Relaxed structures from a DFT study of a free-standing (100) film of 6 cation layers cut from non-polar orthorhombic (Pbcn) HfO2; indexed on a 4.9 × 5.7 × 5.2 Å cell, bare

They can include metastable forms, forms that only their symmetry keeps from distorting, and reference structures, such as a clean host or a free molecule. Many lattices were held, and may come from another functional. Learned potentials proposed many of the starting structures, and made any amorphous part.

A film (12 Hf and 24 O atoms), relaxed in r2SCAN+rVV10:
36
Lattice="5.2045 0 0 0 5.7082 0 0 0 28.3" pbc="T T F"
O 0.47 0.546 6.98
O 3.072 5.161 6.98
Hf 4.093 0.801 8.04
Hf 1.491 4.906 8.04
O 2.272 0.585 9.226
O 4.875 5.122 9.226
O 4.833 2.29 9.312
O 2.23 3.417 9.311
Hf 1.288 1.873 10.473
Hf 3.891 3.834 10.473
O 3.011 2.246 11.58
O 0.408 3.461 11.58
O 0.418 0.62 11.829
O 3.02 5.087 11.829
Hf 3.911 1.009 12.927
Hf 1.309 4.698 12.927
O 2.208 0.6 14.037
O 4.81 5.107 14.037
O 4.81 2.253 14.263
O 2.208 3.454 14.263
Hf 1.309 1.844 15.374
Hf 3.911 3.863 15.374
O 3.02 2.233 16.472
O 0.418 3.474 16.472
O 0.409 0.607 16.72
O 3.011 5.1 16.72
Hf 3.891 0.98 17.827
Hf 1.289 4.727 17.827
O 2.231 0.562 18.989
O 4.833 5.145 18.989
O 4.875 2.268 19.074
O 2.273 3.439 19.074
Hf 1.491 2.052 20.26
Hf 4.093 3.655 20.26
O 3.073 2.306 21.32
O 0.471 3.401 21.32
